Relaxed crystal structures

Li5InS4 (Pmmn), relaxed in r2SCAN+rVV10:
{"group": "Pmmn", "origin": 2, "cell": {"a": 7.963, "b": 8.165, "c": 5.837}, "sites": [["Li", "2a", 0.25, 0.25, 0.2134], ["Li", "8g", 0.0111, 0.5394, 0.2494], ["In", "2b", 0.25, 0.75, 0.76], ["S", "4e", 0.25, 0.0025, 0.9893], ["S", "4f", 0.0106, 0.25, 0.4607]]}

Li5InS4 (P21/m), relaxed in r2SCAN+rVV10:
{"group": "P2_1/m", "cell": {"a": 6.971, "b": 7.953, "c": 6.319, "beta": 89.52}, "sites": [["Li", "2a", 0, 0, 0], ["Li", "2e", 0.5183, 0.25, 0.0109], ["Li", "4f", 0.3358, 0.0101, 0.6501], ["Li", "2e", 0.1707, 0.25, 0.3432], ["In", "2e", 0.8313, 0.25, 0.6322], ["S", "4f", 0.338, 0, 0.2401], ["S", "2e", 0.8308, 0.25, 0.2403], ["S", "2e", 0.16, 0.25, 0.7594]]}

Li5InS4 (P21/m), relaxed in r2SCANh:
{"group": "P2_1/m", "cell": {"a": 7.043, "b": 7.947, "c": 6.354, "beta": 88.93}, "sites": [["Li", "2a", 0, 0, 0], ["Li", "2e", 0.5269, 0.25, 0.0152], ["Li", "4f", 0.335, 0.0121, 0.6509], ["Li", "2e", 0.1709, 0.25, 0.3407], ["In", "2e", 0.8294, 0.25, 0.6306], ["S", "4f", 0.3408, -0.001, 0.2421], ["S", "2e", 0.8326, 0.25, 0.2417], ["S", "2e", 0.1529, 0.25, 0.7572]]}

Na5InS4 (P21/m), relaxed in r2SCAN+rVV10:
{"group": "P2_1/m", "cell": {"a": 6.68, "b": 8.748, "c": 7.776, "beta": 90.91}, "sites": [["Na", "2a", 0, 0, 0], ["Na", "2e", 0.0255, 0.25, 0.4783], ["Na", "2e", 0.3302, 0.25, 0.8387], ["Na", "4f", 0.342, 0.5194, 0.3353], ["In", "2e", 0.6404, 0.25, 0.1757], ["S", "2e", 0.2686, 0.25, 0.1786], ["S", "2e", 0.7624, 0.25, 0.877], ["S", "4f", 0.2309, 0.5183, 0.6721]]}
